Relaxed structures: Fm-3m Pt(111) on Pm-3m NdHg(111)

4 cells of Pt(111) on 1 of NdHg(111), with [01-1] along [10-1]; the film is strained by −3.4% and −3.4% in the plane and +4.7% along its normal. The learned potential PET-MAD placed the film on the substrate, for up to three pairs of terminations. DFT then relaxed up to 6 Å on each side of the interface, with the rest of the substrate held and the rest of the film rigid, and the same atoms of each slab alone.

The interface (6 Hg, 6 Nd and 24 Pt atoms), relaxed in r2SCAN+rVV10:
36
Lattice="5.3741 0 0 -2.687 4.6541 0 0 0 40.32" pbc="T T F"
Hg -0.007 3.093 7.108
Nd 2.68 1.542 7.997
Hg 2.68 4.646 9.083
Nd -0.005 3.099 10.329
Hg 2.685 1.552 11.391
Nd 0 0 12.611
Hg 0 3.103 13.708
Nd 2.731 1.547 14.982
Hg -2.624 4.644 15.677
Nd 0.075 3.104 17.102
Hg 2.767 1.562 18.653
Nd 0.08 0.013 18.863
Pt 0.112 3.104 19.869
Pt 1.473 0.784 21.194
Pt 4.131 0.792 21.227
Pt 2.802 3.093 21.198
Pt 0.094 1.587 23.497
Pt -1.24 3.897 23.49
Pt 1.428 3.898 23.5
Pt 2.775 1.579 23.582
Pt 2.611 0.121 25.901
Pt 5.299 0.13 25.932
Pt -1.412 2.461 25.899
Pt 1.271 2.455 25.878
Pt 1.107 1.001 28.274
Pt 3.794 1.001 28.274
Pt -0.236 3.328 28.274
Pt 2.45 3.328 28.274
Pt -0.233 1.774 30.639
Pt 2.454 1.774 30.639
Pt -1.577 4.101 30.639
Pt 1.11 4.101 30.639
Pt 2.45 0.222 33.051
Pt 5.137 0.222 33.051
Pt 1.107 2.549 33.051
Pt 3.794 2.549 33.051

The slab of Pm-3m NdHg(111) alone (6 Hg and 6 Nd atoms), relaxed in r2SCAN+rVV10:
12
Lattice="5.3741 0 0 -2.687 4.6541 0 0 0 25.6" pbc="T T F"
Hg -0.007 3.093 6.676
Nd 2.68 1.542 7.565
Hg 2.68 4.646 8.651
Nd -0.005 3.099 9.897
Hg 2.685 1.552 10.959
Nd 0 0 12.179
Hg 0 3.103 13.276
Nd 2.696 1.548 14.318
Hg -2.669 4.647 15.435
Nd 0.004 3.105 16.488
Hg 2.636 1.587 17.797
Nd 5.333 0.03 18.528

The strained slab of Fm-3m Pt(111) alone (24 Pt atoms), relaxed in r2SCAN+rVV10:
24
Lattice="5.3741 0 0 -2.687 4.6541 0 0 0 25.6" pbc="T T F"
Pt 0.077 0.115 6.833
Pt 2.764 0.115 6.833
Pt -1.267 2.442 6.833
Pt 1.42 2.442 6.833
Pt 1.802 1.099 9.245
Pt 4.489 1.099 9.245
Pt 0.459 3.426 9.245
Pt 3.146 3.426 9.245
Pt 1.04 2.202 11.625
Pt 3.727 2.202 11.625
Pt -0.304 4.529 11.625
Pt 2.383 4.529 11.625
Pt 1.545 0.941 14.014
Pt 4.232 0.941 14.014
Pt 0.202 3.268 14.014
Pt 2.889 3.268 14.014
Pt 0.205 1.715 16.379
Pt 2.892 1.715 16.379
Pt -1.139 4.042 16.379
Pt 1.548 4.042 16.379
Pt 0.202 0.162 18.79
Pt 2.889 0.162 18.79
Pt -1.142 2.489 18.79
Pt 1.545 2.489 18.79

The interface (6 Hg, 6 Nd and 24 Pt atoms), relaxed in r2SCAN+rVV10:
36
Lattice="5.3741 0 0 -2.687 4.6541 0 0 0 40.32" pbc="T T F"
Nd 2.679 4.639 7.024
Hg -0.009 3.089 7.894
Nd 2.681 1.544 9.201
Hg 2.685 4.653 10.274
Nd -0.001 3.101 11.538
Hg 2.687 1.551 12.692
Nd 0 0 13.789
Hg 0.014 3.091 14.913
Nd 2.71 1.533 15.919
Hg -2.658 4.629 17.076
Nd 0.047 3.06 18.787
Hg 2.737 1.506 18.947
Pt -2.6 4.582 21.006
Pt -1.259 2.253 21.259
Pt 1.424 2.259 21.283
Pt 0.087 4.586 21.258
Pt 1.376 0.726 23.648
Pt 2.727 3.066 23.648
Pt 4.078 0.726 23.664
Pt 0.037 3.059 23.658
Pt -0.167 1.628 26.043
Pt 2.518 1.629 26.039
Pt -1.513 3.956 26.041
Pt 1.176 3.955 26.043
Pt 2.335 0.185 28.412
Pt 5.022 0.185 28.412
Pt 0.991 2.512 28.412
Pt 3.678 2.512 28.412
Pt 0.994 0.958 30.776
Pt 3.681 0.958 30.776
Pt -0.349 3.285 30.776
Pt 2.338 3.285 30.776
Pt -0.352 1.733 33.188
Pt 2.335 1.733 33.188
Pt -1.696 4.06 33.188
Pt 0.991 4.06 33.188

The slab of Pm-3m NdHg(111) alone (6 Hg and 6 Nd atoms), relaxed in r2SCAN+rVV10:
12
Lattice="5.3741 0 0 -2.687 4.6541 0 0 0 25.6" pbc="T T F"
Nd 2.679 4.639 6.666
Hg -0.009 3.089 7.536
Nd 2.681 1.544 8.843
Hg 2.685 4.653 9.915
Nd -0.001 3.101 11.18
Hg 2.687 1.551 12.334
Nd 0 0 13.431
Hg 0.004 3.103 14.526
Nd 2.688 1.553 15.572
Hg 5.358 0.013 16.8
Nd -0.013 3.114 17.791
Hg 2.675 1.561 18.645
